Relaxed point defects in Si2LiAlP4 (I-4)

Each is one defect in a periodic cell, named by the atoms that it adds and removes. Nearby atoms may have rearranged, and its site needn't be the most stable one. Unless it was free, the lattice is the bulk crystal's, which may come from another functional.

One P vacancy (Al6Li6P23Si12, charge +3), loosely relaxed in r2SCAN+rVV10:
47
Lattice="2.7067 -8.12 -5.1934 2.7067 8.12 -5.1934 8.12 -2.7067 5.1934" pbc="T T T"
Si 5.486 -2.763 -7.762
Al 8.516 -0.345 -7.511
Si 5.136 3.114 -7.514
P 4.076 -3.971 -6.455
P 6.783 -1.47 -6.44
P 4.046 1.531 -6.45
Si 2.743 -2.639 -5.251
Li 5.424 5.326 -5.254
Si 8.135 -2.737 -5.176
Li 5.427 0.04 -5.244
Li 10.798 -0.039 -5.225
Si 8.079 2.635 -5.164
Li 5.217 -5.527 -4.945
P 6.865 -4.081 -3.925
P 3.964 -1.302 -3.946
P 9.326 -1.316 -3.92
P 6.812 1.345 -3.875
P 3.976 4.047 -3.906
P 12.51 -3.839 -3.75
Al 5.477 -2.602 -2.681
Al 10.764 2.64 -2.686
Si 8.122 5.323 -2.652
Si 8.157 -5.38 -2.62
Al 10.793 -2.593 -2.619
Si 2.712 0.033 -2.642
Si 8.102 0.034 -2.577
Al 5.368 2.692 -2.526
P 4.198 -4.211 -1.43
P 1.404 -1.356 -1.401
P 9.456 -9.601 -1.348
P 6.762 -6.622 -1.335
P 9.506 -4.117 -1.33
P 6.768 -1.214 -1.286
P 9.46 1.283 -1.267
P 6.788 4.14 -1.265
P 3.956 1.264 -1.195
Si 10.621 5.071 -0.368
Li 8.108 -2.708 -0.047
Si 5.421 0.032 -0.025
Si 10.779 0.031 0.042
Li 8.23 2.824 0.119
P 9.582 -6.765 1.166
P 6.661 -4.101 1.209
P 4.221 -1.442 1.189
P 9.546 -1.364 1.262
P 6.666 1.367 1.286
Al 8.139 0.015 2.563

One P vacancy (Al6Li6P23Si12, charge -3), loosely relaxed in r2SCAN+rVV10:
47
Lattice="2.7067 -8.12 -5.1934 2.7067 8.12 -5.1934 8.12 -2.7067 5.1934" pbc="T T T"
Si 5.417 -2.68 -7.721
P 6.827 -1.454 -6.483
P 4.065 1.55 -6.488
P 4.051 -4.009 -6.429
Li 5.408 0.016 -5.259
Si 8.123 -2.733 -5.194
Si 3.277 -7.813 -4.887
Li 4.983 -5.793 -4.819
P 6.833 -4.122 -3.951
P 3.96 -1.357 -3.957
P 9.371 -1.362 -3.9
P 6.859 1.365 -3.913
P 3.933 4.077 -3.871
P 12.564 -3.828 -3.845
Al 5.194 -8.152 -2.935
Si 2.796 -5.53 -2.776
Si 8.084 -5.447 -2.608
Al 5.395 -2.73 -2.613
Al 10.909 -2.668 -2.593
Si 2.702 -0.051 -2.586
Si 8.131 0.027 -2.6
Al 5.386 2.706 -2.561
P 6.645 -6.723 -1.413
P 9.563 -9.728 -1.261
P 9.497 -4.17 -1.342
P 4.022 -4.147 -1.311
P 1.33 -1.229 -1.313
P 6.762 -1.234 -1.319
P 9.469 1.3 -1.275
P 6.788 4.164 -1.296
P 3.994 1.263 -1.224
Li 8.119 -8.161 -0.152
Si 5.392 -5.411 -0.078
Li 2.668 -2.703 -0.054
Si 10.788 -5.445 -0.009
Li 8.127 -2.713 -0.013
Si 5.396 -0.013 -0.008
Si 10.812 0.023 0.009
Li 8.253 2.868 0.116
P 6.629 -4.093 1.244
P 4.174 -1.397 1.232
P 9.535 -6.765 1.264
P 9.587 -1.346 1.304
P 6.677 1.353 1.273
Al 8.139 -5.373 2.566
Si 5.451 -2.66 2.568
Al 8.057 -0.072 2.657

One P vacancy (Al6Li6P23Si12, charge +1), relaxed in r2SCAN+rVV10:
47
Lattice="2.7067 -8.12 -5.1934 2.7067 8.12 -5.1934 8.12 -2.7067 5.1934" pbc="T T T"
Si 5.422 -2.734 -7.789
Al 8.287 -0.184 -7.731
P 6.758 -1.453 -6.495
P 4.071 1.461 -6.531
P 4.079 -3.991 -6.447
Si 8.109 -2.719 -5.209
Li 5.406 0.012 -5.215
Si 2.723 2.714 -5.205
Si 8.086 2.69 -5.186
Si 2.864 -8.007 -5.096
Li 5.076 -5.692 -4.89
P 6.82 -4.106 -3.973
P 12.39 -3.993 -3.901
P 9.34 -1.36 -3.922
P 3.944 -1.34 -3.931
P 6.849 1.35 -3.892
P 3.973 4.054 -3.912
Al 5.432 -2.674 -2.654
Si 8.128 -5.392 -2.643
Si 2.61 -5.31 -2.596
Al 10.832 -2.704 -2.645
Si 2.725 0.012 -2.595
Si 8.126 0.009 -2.599
Al 5.391 2.704 -2.557
Si 8.184 5.383 -2.556
P 6.709 -6.631 -1.373
P 4.082 -4.189 -1.37
P 9.539 -9.573 -1.258
P 9.477 -4.146 -1.327
P 1.387 -1.217 -1.282
P 6.758 -1.231 -1.308
P 9.492 1.253 -1.286
P 6.775 4.166 -1.276
P 4.001 1.283 -1.211
Li 8.069 -8.131 -0.072
Si 10.828 -5.39 -0.047
Li 2.715 -2.725 -0.04
Li 8.123 -2.692 -0.023
Si 5.425 0.021 -0.02
Li 8.168 2.746 0.023
P 9.547 -6.742 1.215
P 4.239 -1.423 1.236
P 6.668 -4.074 1.253
P 9.602 -1.354 1.266
P 6.669 1.363 1.276
Al 8.112 -5.38 2.618
Al 8.133 0.001 2.579

One P vacancy (Al6Li6P23Si12, charge -1), loosely relaxed in r2SCAN+rVV10:
47
Lattice="2.7067 -8.12 -5.1934 2.7067 8.12 -5.1934 8.12 -2.7067 5.1934" pbc="T T T"
Si 5.39 -2.743 -7.753
P 6.73 -1.397 -6.56
P 4.078 1.512 -6.507
P 4.061 -4.015 -6.432
Si 8.09 -2.648 -5.243
Li 5.402 0.038 -5.212
Li 5.437 5.464 -5.071
Li 5.077 -5.681 -4.905
P 6.824 -4.068 -3.981
P 3.97 -1.365 -3.964
P 12.406 -4.018 -3.909
P 9.352 -1.339 -3.919
P 6.873 1.391 -3.901
P 3.931 4.052 -3.891
Al 5.04 -7.942 -2.909
Si 2.913 -5.483 -2.599
Si 8.091 -5.407 -2.641
Al 5.404 -2.702 -2.606
Al 10.886 -2.68 -2.629
Si 2.731 -0.048 -2.619
Si 8.12 0.025 -2.599
Al 5.382 2.709 -2.566
P 6.598 -6.652 -1.444
P 1.43 -1.394 -1.402
P 9.496 -4.176 -1.34
P 6.755 -1.226 -1.305
P 9.473 1.273 -1.287
P 6.755 4.195 -1.273
P 4.039 -4.047 -1.211
P 3.997 1.251 -1.225
P 9.66 -9.655 -1.143
Li 8.087 -8.121 -0.143
Si 10.801 -5.448 -0.014
Si 5.395 -5.348 -0.022
Li 8.132 -2.71 -0.039
Si 5.404 -0.004 0.011
Si 10.824 -0.004 -0.016
Li 8.15 2.763 0.032
Si 0.413 -0.091 0.107
P 9.627 -6.862 1.244
P 6.675 -4.054 1.289
P 9.592 -1.366 1.279
P 6.676 1.347 1.292
P 4.197 -1.278 1.39
Al 8.154 -5.487 2.512
Al 8.123 -0.043 2.622
Si 5.495 -2.681 2.681

One P vacancy (Al6Li6P23Si12, charge +2, atomic moments summing to 0.4 μB), loosely relaxed in r2SCAN+rVV10:
47
Lattice="2.7067 -8.12 -5.1934 2.7067 8.12 -5.1934 8.12 -2.7067 5.1934" pbc="T T T"
Si 5.448 -2.738 -7.778
Al 8.46 -0.313 -7.568
Si 5.159 3.066 -7.561
P 4.074 -3.979 -6.455
P 6.771 -1.464 -6.458
P 4.052 1.507 -6.477
Si 2.735 -2.654 -5.247
Si 8.126 -2.738 -5.195
Li 5.428 0.036 -5.235
Li 10.787 -0.037 -5.246
Si 8.085 2.655 -5.172
Li 5.129 -5.633 -4.936
P 6.836 -4.101 -3.961
P 12.416 -3.958 -3.852
P 3.966 -1.314 -3.949
P 9.334 -1.347 -3.918
P 6.834 1.347 -3.88
P 3.966 4.052 -3.905
Al 5.467 -2.627 -2.684
Si 8.146 -5.379 -2.64
Al 10.831 -2.656 -2.642
Si 2.716 0.007 -2.619
Si 8.118 0.016 -2.586
Al 10.778 2.695 -2.633
Si 8.157 5.345 -2.608
Al 5.372 2.696 -2.542
P 6.747 -6.621 -1.352
P 4.159 -4.178 -1.39
P 1.38 -1.3 -1.366
P 9.492 -9.596 -1.314
P 9.498 -4.132 -1.332
P 6.768 -1.227 -1.297
P 9.469 1.268 -1.279
P 6.78 4.145 -1.279
P 3.978 1.263 -1.213
Li 2.696 -2.75 -0.053
Li 8.123 -2.703 -0.036
Si 5.425 0.025 -0.029
Si 10.796 0.025 0.027
Li 8.18 2.77 0.056
P 9.558 -6.75 1.18
P 6.664 -4.09 1.224
P 4.237 -1.443 1.202
P 9.573 -1.361 1.272
P 6.663 1.361 1.28
Al 8.126 0.003 2.575
Si 8.171 -2.754 5.08

One P vacancy (Al6Li6P23Si12, charge -2, atomic moments summing to 0.4 μB), loosely relaxed in r2SCAN+rVV10:
47
Lattice="2.7067 -8.12 -5.1934 2.7067 8.12 -5.1934 8.12 -2.7067 5.1934" pbc="T T T"
Si 5.401 -2.721 -7.733
P 6.786 -1.437 -6.521
P 4.084 1.544 -6.528
P 4.053 -4.007 -6.415
Li 5.406 0.035 -5.256
Si 8.104 -2.697 -5.211
Li 5.414 5.445 -5.135
Si 3.21 -8.011 -4.978
Li 4.957 -5.768 -4.808
P 6.817 -4.105 -3.972
P 3.967 -1.35 -3.965
P 12.486 -3.935 -3.883
P 9.36 -1.342 -3.921
P 6.856 1.379 -3.911
P 3.934 4.057 -3.872
Al 5.212 -8.134 -2.924
Si 2.827 -5.452 -2.746
Si 8.085 -5.421 -2.628
Al 5.394 -2.719 -2.613
Al 10.902 -2.663 -2.628
Si 2.72 -0.047 -2.598
Si 8.123 0.029 -2.607
Al 5.382 2.701 -2.55
P 6.618 -6.681 -1.433
P 9.494 -4.152 -1.358
P 4.008 -4.086 -1.267
P 1.383 -1.308 -1.345
P 6.759 -1.231 -1.322
P 9.469 1.281 -1.28
P 6.773 4.174 -1.274
P 9.629 -9.697 -1.185
P 3.984 1.257 -1.202
Li 8.102 -8.135 -0.161
Si 5.372 -5.376 -0.061
Si 10.782 -5.422 -0.02
Li 8.128 -2.707 -0.022
Si 5.411 -0.01 0.001
Si 10.829 0.007 -0.012
Li 8.2 2.802 0.083
P 9.539 -6.763 1.24
P 6.648 -4.082 1.26
P 4.235 -1.368 1.32
P 9.595 -1.353 1.293
P 6.68 1.347 1.292
Al 8.13 -5.412 2.548
Si 5.498 -2.695 2.643
Al 8.099 -0.055 2.646

One Li vacancy (Al6Li5P24Si12, charge -1), loosely relaxed in r2SCAN+rVV10:
47
Lattice="2.7067 -8.12 -5.1934 2.7067 8.12 -5.1934 8.12 -2.7067 5.1934" pbc="T T T"
Si 5.447 -2.686 -7.754
Al 8.082 -0.017 -7.753
Si 5.399 2.693 -7.761
P 4.06 -3.95 -6.485
P 6.696 -1.39 -6.374
P 4.151 1.4 -6.389
Li 5.414 -5.411 -5.193
Si 2.738 -2.684 -5.184
Si 8.108 -2.694 -5.211
Si 8.089 2.688 -5.194
Li 5.41 5.402 -5.199
P 4.017 -1.262 -4.005
P 6.811 1.265 -4.01
P 3.95 -6.765 -3.901
P 6.883 -4.052 -3.905
P 12.309 -4.06 -3.904
P 9.376 -1.369 -3.893
P 3.937 4.056 -3.908
Al 5.428 2.671 -2.656
Si 8.123 -5.408 -2.591
Al 5.394 -2.668 -2.646
Al 10.872 -2.688 -2.56
Si 2.732 -0.016 -2.626
Si 8.101 0.011 -2.63
Si 8.115 5.414 -2.596
P 9.484 -9.581 -1.289
P 6.758 -6.655 -1.286
P 4.075 -4.154 -1.308
P 9.488 -4.164 -1.28
P 1.358 -1.251 -1.303
P 6.755 -1.243 -1.289
P 9.484 1.239 -1.307
P 4.062 1.255 -1.295
P 6.75 4.165 -1.308
Li 8.124 -8.112 0.004
Li 8.106 -2.712 0.001
Si 0.014 -0.002 -0.007
Si 5.397 0.001 -0.006
Si 10.842 -0.023 -0.032
Li 8.128 2.713 -0.01
P 9.604 -6.754 1.289
P 6.633 -4.077 1.291
P 4.154 -1.349 1.298
P 9.586 -1.35 1.283
P 6.651 1.354 1.281
Al 8.123 -5.418 2.585
Al 8.125 0.006 2.588

One Al vacancy (Al5Li6P24Si12, charge -3), loosely relaxed in r2SCAN+rVV10:
47
Lattice="2.7067 -8.12 -5.1934 2.7067 8.12 -5.1934 8.12 -2.7067 5.1934" pbc="T T T"
Si 5.428 -2.716 -7.843
Si 5.422 2.71 -7.754
P 4.036 -3.936 -6.494
P 6.745 -1.432 -6.472
P 4.041 1.486 -6.447
Li 5.458 -5.454 -5.281
Si 8.182 -2.723 -5.28
Li 5.442 0.055 -5.114
Si 8.11 2.637 -5.133
Si 2.72 2.784 -5.122
Li 5.372 5.339 -5.095
P 6.894 -4.052 -3.953
P 3.949 -6.756 -3.909
P 12.265 -4.027 -3.91
P 3.925 -1.369 -3.893
P 9.355 -1.363 -3.911
P 6.843 1.446 -3.798
P 3.963 3.978 -3.75
Si 8.087 0.038 -2.666
Al 5.421 -8.134 -2.605
Si 8.13 -5.417 -2.643
Al 5.432 -2.717 -2.615
Al 10.821 -2.672 -2.595
Al 10.789 2.7 -2.57
Si 2.732 0.016 -2.515
Si 8.082 5.376 -2.537
P 4.147 1.28 -1.413
P 6.654 4.126 -1.433
P 9.499 -9.571 -1.304
P 6.777 -6.644 -1.31
P 4.098 -4.175 -1.265
P 9.472 -4.167 -1.297
P 1.345 -1.283 -1.259
P 6.769 -1.247 -1.307
P 9.458 1.227 -1.277
Si 5.348 0.014 -0.075
Li 8.061 2.777 -0.084
Li 8.12 -8.128 -0.01
Si 10.813 -5.419 0
Li 8.111 -2.701 -0.003
P 6.656 1.337 1.242
P 9.575 -6.768 1.308
P 6.662 -4.057 1.293
P 4.197 -1.353 1.294
P 9.594 -1.373 1.289
Al 8.128 -0.002 2.563
Si 8.116 -2.704 5.184

One Al vacancy (Al5Li6P24Si12, charge -2, atomic moments summing to 0.5 μB), loosely relaxed in r2SCAN+rVV10:
47
Lattice="2.7067 -8.12 -5.1934 2.7067 8.12 -5.1934 8.12 -2.7067 5.1934" pbc="T T T"
Si 5.404 -2.699 -7.797
Si 5.42 2.702 -7.76
P 4.029 -3.947 -6.483
P 6.744 -1.404 -6.467
P 4.062 1.464 -6.441
Si 8.159 -2.696 -5.264
Li 5.44 -5.432 -5.249
Li 5.453 0.071 -5.067
Si 8.126 2.64 -5.149
Si 2.734 2.734 -5.112
Li 5.413 5.335 -5.116
P 3.943 -6.763 -3.914
P 12.246 -4.053 -3.928
P 6.896 -4.041 -3.946
P 3.924 -1.374 -3.893
P 9.375 -1.362 -3.915
P 6.886 1.471 -3.755
P 3.973 4.013 -3.754
Si 8.115 0.021 -2.654
Al 5.425 -8.127 -2.623
Si 8.127 -5.414 -2.64
Al 5.427 -2.717 -2.61
Al 10.825 -2.686 -2.589
Al 10.794 2.688 -2.568
Si 8.099 5.393 -2.573
Si 2.716 -0.014 -2.526
P 6.619 4.154 -1.469
P 4.083 1.289 -1.396
P 9.493 -9.58 -1.303
P 6.781 -6.655 -1.316
P 4.101 -4.189 -1.274
P 9.468 -4.167 -1.296
P 6.768 -1.24 -1.315
P 9.476 1.216 -1.254
P 1.336 -1.297 -1.243
Si 5.369 0.038 -0.098
Li 8.042 2.759 -0.127
Li 8.128 -8.125 -0.016
Si 10.804 -5.42 0.003
Li 8.106 -2.697 -0.012
Si 10.816 5.406 -0.002
P 6.656 1.35 1.235
P 9.573 -6.774 1.31
P 6.674 -4.063 1.291
P 9.584 -1.386 1.3
P 4.196 -1.34 1.259
Al 8.118 -0.002 2.559

One Si vacancy (Al6Li6P24Si11, charge -4), loosely relaxed in r2SCAN+rVV10:
47
Lattice="2.7067 -8.12 -5.1934 2.7067 8.12 -5.1934 8.12 -2.7067 5.1934" pbc="T T T"
Si 5.38 -2.729 -7.786
P 4.043 1.601 -6.594
P 6.774 -1.466 -6.504
P 4.015 -3.909 -6.42
Li 5.343 0.093 -5.309
Si 8.104 -2.7 -5.205
Si 2.849 -8.144 -5.109
Li 5.319 -5.481 -5.109
P 6.9 1.396 -3.975
P 12.284 -4.068 -3.91
P 6.864 -4.046 -3.914
P 3.964 -1.311 -3.924
P 9.356 -1.334 -3.937
P 3.882 4.023 -3.938
P 3.854 -6.78 -3.768
Al 5.382 -8.084 -2.686
Al 5.4 2.703 -2.664
Si 8.102 -5.4 -2.584
Al 10.88 -2.618 -2.552
Si 2.699 -0.026 -2.579
Si 8.119 0.046 -2.631
Al 5.337 -2.753 -2.531
P 4.056 -4.281 -1.412
P 6.782 -6.677 -1.288
P 9.48 -4.115 -1.349
P 1.374 -1.306 -1.289
P 6.765 -1.222 -1.324
P 4.068 1.265 -1.281
P 9.461 1.261 -1.295
P 6.744 4.168 -1.312
P 9.508 -9.631 -1.194
Si 5.423 -5.297 -0.088
Si 10.788 -0.116 -0.067
Li 2.794 -2.814 -0.047
Li 8.107 -2.699 0.004
Si 5.42 -0.009 -0.004
Li 8.101 2.707 -0.004
Li 8.204 -8.037 0.062
Si 10.708 -5.384 0.063
P 6.7 -4.094 1.337
P 4.209 -1.378 1.307
P 6.656 1.338 1.314
P 9.722 -6.786 1.369
P 9.531 -1.342 1.365
Al 8.22 -5.495 2.514
Si 5.48 -2.721 2.62
Al 8.099 -0.003 2.694

One Si vacancy (Al6Li6P24Si11, charge -3, atomic moments summing to 0.5 μB), relaxed in r2SCAN+rVV10:
47
Lattice="2.7067 -8.12 -5.1934 2.7067 8.12 -5.1934 8.12 -2.7067 5.1934" pbc="T T T"
Si 5.393 -2.716 -7.785
P 4.031 1.631 -6.61
P 6.772 -1.461 -6.485
P 4.034 -3.921 -6.43
Li 5.344 0.109 -5.318
Si 8.102 -2.707 -5.192
Li 10.851 -0.04 -5.195
Li 5.355 -5.464 -5.14
P 6.894 1.402 -3.974
P 6.868 -4.058 -3.905
P 12.288 -4.054 -3.894
P 3.984 -1.332 -3.916
P 9.344 -1.348 -3.911
P 3.884 4.023 -3.925
P 3.905 -6.771 -3.827
Al 5.377 -8.086 -2.666
Al 5.406 2.707 -2.651
Si 8.108 -5.417 -2.582
Si 2.705 -0.033 -2.582
Si 8.123 0.061 -2.625
Al 5.388 -2.74 -2.52
Al 10.872 -2.624 -2.538
P 4.082 -4.245 -1.411
P 6.77 -6.665 -1.273
P 9.473 -4.132 -1.326
P 1.388 -1.32 -1.28
P 6.787 -1.209 -1.314
P 4.075 1.253 -1.29
P 9.455 1.269 -1.27
P 6.75 4.178 -1.303
P 9.524 -9.663 -1.213
Si 5.42 -5.29 -0.07
Si 10.758 -5.381 0.043
Li 2.788 -2.824 -0.035
Li 8.115 -2.692 0.004
Si 10.787 -0.106 -0.046
Si 5.415 -0.016 0.002
Li 8.097 2.725 0.016
Si 0.146 -0.032 0.08
P 9.561 -6.774 1.249
P 6.708 -4.075 1.331
P 4.187 -1.376 1.31
P 6.661 1.334 1.311
P 9.535 -1.349 1.367
Al 8.173 -5.461 2.563
Si 5.466 -2.716 2.607
Al 8.099 -0.012 2.687

One interstitial P atom (Al6Li6P25Si12, charge +1), loosely relaxed in r2SCAN+rVV10:
49
Lattice="2.7067 -8.12 -5.1934 2.7067 8.12 -5.1934 8.12 -2.7067 5.1934" pbc="T T T"
Si 5.353 -2.721 -7.795
Si 5.249 2.858 -7.75
Al 8.357 -0.751 -7.648
P 3.965 -3.92 -6.533
P 4.024 1.497 -6.453
P 6.676 -1.567 -6.356
Li 5.521 -5.218 -5.374
Li 5.368 0.027 -5.203
Si 7.987 2.711 -5.188
Li 5.306 5.414 -5.174
Si 8.148 -2.735 -5.129
P 3.66 -6.262 -4.174
P 6.896 -4.033 -3.86
P 12.338 -3.966 -3.874
P 3.919 -1.36 -3.923
P 9.376 -1.295 -3.923
P 6.821 1.337 -3.898
P 3.904 4.045 -3.867
P 5.605 -6.916 -3.527
Si 8.157 -5.38 -2.584
Al 5.394 -2.676 -2.598
Al 10.819 -2.654 -2.605
Si 2.684 -0.008 -2.612
Si 8.108 0.021 -2.584
Al 5.382 2.69 -2.579
Si 8.226 5.239 -2.606
Al 10.791 2.705 -2.538
P 6.501 -6.588 -1.527
P 9.416 -9.596 -1.329
P 3.987 -4.091 -1.285
P 9.467 -4.112 -1.288
P 1.326 -1.194 -1.255
P 6.758 -1.237 -1.294
P 4.04 1.21 -1.298
P 6.754 4.134 -1.277
P 9.435 1.263 -1.236
Li 7.99 -8.061 -0.171
Si 10.8 -10.743 -0.017
Si 10.772 -5.393 -0.006
Li 8.078 -2.702 -0.001
Si 5.392 -0.023 -0.001
Si 10.778 0.003 0.028
Li 8.125 2.744 0.088
P 9.437 -6.705 1.249
P 6.706 -4.184 1.235
P 4.353 -1.651 1.203
P 9.548 -1.367 1.291
P 6.612 1.339 1.292
Al 8.077 -0.018 2.571

One interstitial P atom (Al6Li6P25Si12, charge +3), relaxed in r2SCAN+rVV10:
49
Lattice="2.7067 -8.12 -5.1934 2.7067 8.12 -5.1934 8.12 -2.7067 5.1934" pbc="T T T"
Al 8.105 -0.007 -7.783
Si 5.431 -2.772 -7.677
Si 5.386 2.665 -7.745
P 4.071 1.373 -6.458
P 4.039 -3.975 -6.379
P 6.766 -1.438 -6.448
Li 10.819 -0.014 -5.186
Li 5.342 -5.518 -5.095
Si 2.678 -2.729 -5.131
Si 8.068 -2.68 -5.142
Li 5.414 -0.033 -5.108
Si 2.816 2.57 -5.058
Li 5.49 5.407 -5.105
P 3.822 -6.898 -3.851
P 12.236 -4.161 -3.884
P 6.848 -4.084 -3.909
P 3.944 -1.394 -3.865
P 9.356 -1.326 -3.88
P 6.874 1.378 -3.851
P 3.97 4.07 -3.866
Si 8.104 -5.339 -2.558
Al 5.373 -2.768 -2.583
Si 8.037 -0.079 -2.577
Al 10.726 -2.722 -2.546
Si 2.74 -0.047 -2.545
Al 5.373 2.751 -2.527
Li 8.144 2.714 -2.251
P 9.474 -9.583 -1.257
P 6.789 -6.693 -1.302
P 4.042 -4.211 -1.253
P 6.753 -1.321 -1.258
P 4.052 1.262 -1.254
P 9.449 -4.176 -1.216
P 1.407 -1.292 -1.21
P 9.57 1.136 -1.185
P 6.76 4.233 -1.203
Si 5.424 -0.01 -0.079
Si 10.787 5.348 -0.062
Si 5.44 -5.434 -0.02
Li 8.118 -2.715 0.062
P 8.751 1.915 0.766
P 9.554 -6.822 1.322
P 6.65 -4.065 1.336
P 4.229 -1.266 1.316
P 6.679 1.303 1.333
P 9.601 -1.427 1.355
Al 8.23 -5.36 2.598
Si 5.401 -2.648 2.628
Al 8.208 -0.053 2.672

One interstitial P atom (Al6Li6P25Si12, charge -1), relaxed in r2SCAN+rVV10:
49
Lattice="2.7067 -8.12 -5.1934 2.7067 8.12 -5.1934 8.12 -2.7067 5.1934" pbc="T T T"
Si 5.763 -2.519 -8.158
Si 5.353 2.709 -7.731
P 6.839 -1.437 -6.509
P 4.037 1.396 -6.459
P 3.666 -4.372 -5.965
Li 5.531 -5.436 -5.154
Si 8.158 -2.704 -5.209
Li 5.392 -0.08 -5.2
Li 10.817 0.008 -5.152
Si 2.724 2.704 -5.204
Si 8.102 2.683 -5.189
P 12.489 -3.83 -4.109
P 4.173 4.019 -4.087
P 3.956 -6.651 -3.89
P 6.868 -4.005 -3.918
P 3.862 -1.412 -3.946
P 9.409 -1.413 -3.855
P 6.892 1.286 -3.904
Si 2.678 0.011 -2.682
Al 5.404 -8.064 -2.608
Si 8.056 -5.389 -2.604
Al 10.905 -2.874 -2.599
Al 5.369 -2.707 -2.638
Si 8.136 -0.05 -2.566
Al 5.456 2.677 -2.624
Si 8.035 5.419 -2.623
P 11.895 -5.849 -2.521
Al 10.66 2.781 -2.42
P 9.377 -9.459 -1.453
P 4.019 1.251 -1.371
P 6.76 -6.659 -1.272
P 4.088 -4.184 -1.308
P 6.701 -1.26 -1.295
P 1.301 -1.11 -1.326
P 6.781 4.127 -1.276
P 9.41 -4.199 -1.249
P 9.381 1.237 -1.163
Si 10.853 -10.534 -0.178
Li 2.733 -2.622 -0.21
Si 5.318 0.004 -0.056
Li 8.082 -2.679 0.024
Si 10.578 -5.524 0.18
Li 8.165 2.762 0.19
P 4.082 -1.346 1.245
P 6.506 1.402 1.194
P 6.598 -4.057 1.301
P 9.576 -1.291 1.283
P 9.354 -6.748 1.552
Al 8.056 0.107 2.487

One interstitial P atom (Al6Li6P25Si12, charge -3), loosely relaxed in r2SCAN+rVV10:
49
Lattice="2.7067 -8.12 -5.1934 2.7067 8.12 -5.1934 8.12 -2.7067 5.1934" pbc="T T T"
Si 5.418 -2.623 -7.746
P 3.869 1.726 -6.65
P 4.034 -3.865 -6.486
P 6.771 -1.377 -6.433
Li 5.155 0.13 -5.438
Li 5.404 -5.395 -5.3
Si 8.125 -2.676 -5.227
Si 2.711 8.094 -5.179
Li 5.453 5.225 -5.052
Si 3.018 2.312 -4.594
P 6.623 1.445 -4.115
P 4.037 -6.793 -3.967
P 6.85 -4.041 -3.965
P 3.963 -1.329 -3.958
P 9.279 -1.275 -3.948
P 12.279 -3.989 -3.826
P 4.017 4.021 -3.629
Si 7.882 0.101 -2.841
Si 2.695 -5.467 -2.707
Al 5.377 -2.704 -2.696
Al 5.443 -8.111 -2.603
Si 8.047 -5.344 -2.582
Al 10.791 -2.581 -2.648
Si 8.16 5.369 -2.536
Al 5.459 2.65 -2.449
Si 2.82 -0.3 -2.29
P 9.112 1.533 -1.687
P 4.038 -4.152 -1.402
P 6.691 -1.223 -1.4
P 9.531 -9.57 -1.287
P 6.733 -6.615 -1.255
P 9.429 -4.049 -1.328
P 4.112 1.151 -1.15
P 6.84 4.128 -1.16
P 1.319 -1.484 -1.09
Si 10.773 -5.322 -0.054
Li 8.132 -8.123 -0.023
Si 5.352 -5.348 -0.034
Li 8.257 -2.378 -0.013
P 9.172 0.215 -0.028
Si 5.455 -0.058 0.089
Li 8.173 2.645 0.182
P 9.607 -6.726 1.217
P 6.674 -3.969 1.194
P 4.183 -1.403 1.371
P 6.596 1.367 1.396
P 9.695 -1.646 1.808
Al 8.15 -5.387 2.486
Al 8.227 0.037 2.502

One interstitial P atom (Al6Li6P25Si12, charge +2, atomic moments summing to 0.5 μB), relaxed in r2SCAN+rVV10:
49
Lattice="2.7067 -8.12 -5.1934 2.7067 8.12 -5.1934 8.12 -2.7067 5.1934" pbc="T T T"
Al 8.098 -0.022 -7.768
Si 5.4 2.643 -7.767
Si 5.444 -2.782 -7.732
P 6.748 -1.454 -6.452
P 4.12 1.319 -6.471
P 4.079 -3.971 -6.416
Si 2.725 -2.73 -5.158
Li 10.815 -0.037 -5.191
Si 8.089 2.678 -5.161
Li 5.449 5.409 -5.152
Li 5.342 -5.477 -5.081
Si 8.038 -2.69 -5.123
Li 5.457 -0.042 -5.077
Si 2.855 2.556 -5.098
P 3.852 -6.902 -3.875
P 12.245 -4.206 -3.932
P 9.351 -1.364 -3.879
P 4.008 4.042 -3.883
P 6.819 -4.061 -3.843
P 3.951 -1.379 -3.849
P 6.874 1.372 -3.772
Al 10.75 -2.771 -2.571
Si 2.729 -0.019 -2.552
Si 8.041 -5.357 -2.489
Al 5.375 -2.724 -2.525
Si 8.104 -0.08 -2.55
Al 5.374 2.748 -2.485
Si 8.086 5.485 -2.549
Li 8.164 2.679 -2.064
P 9.498 -9.559 -1.298
P 1.387 -1.28 -1.252
P 9.768 1.079 -1.349
P 6.73 -6.693 -1.234
P 4.023 -4.218 -1.247
P 9.451 -4.177 -1.198
P 6.767 -1.265 -1.196
P 4.032 1.271 -1.227
P 6.732 4.259 -1.186
Si 10.777 5.353 -0.074
Si 5.403 0.03 -0.002
Li 8.102 -2.73 0.098
P 8.661 1.971 0.519
P 9.601 -6.833 1.265
P 9.609 -1.395 1.332
P 4.182 -1.304 1.304
P 6.605 -4.083 1.367
P 6.574 1.361 1.421
Al 8.266 -5.376 2.521
Al 8.207 0.03 2.595
